Relaxed crystal structures

ScHCl2 (P63/mmc), relaxed in r2SCAN+rVV10:
{"group": "P6_3/mmc", "cell": {"a": 3.464, "c": 12.883}, "sites": [["Sc", "2b", 0, 0, 0.25], ["H", "2c", "1/3", "2/3", 0.25], ["Cl", "4f", "1/3", "2/3", 0.6184]]}

ScHCl2 (Immm), relaxed in r2SCAN+rVV10:
{"group": "Immm", "cell": {"a": 3.86, "b": 3.619, "c": 11.931}, "sites": [["Sc", "2a", 0, 0, 0], ["H", "2b", 0, 0.5, 0.5], ["Cl", "4j", 0.5, 0, 0.3577]]}

ScHCl2 (C2/m), relaxed in r2SCAN+rVV10:
{"group": "C2/m", "cell": {"a": 6.643, "b": 9.557, "c": 6.442, "beta": 107.59}, "sites": [["Sc", "4g", 0, 0.1685, 0], ["H", "4i", 0.1343, 0, 0.1472], ["Cl", "8j", 0.2219, 0.184, 0.752]]}
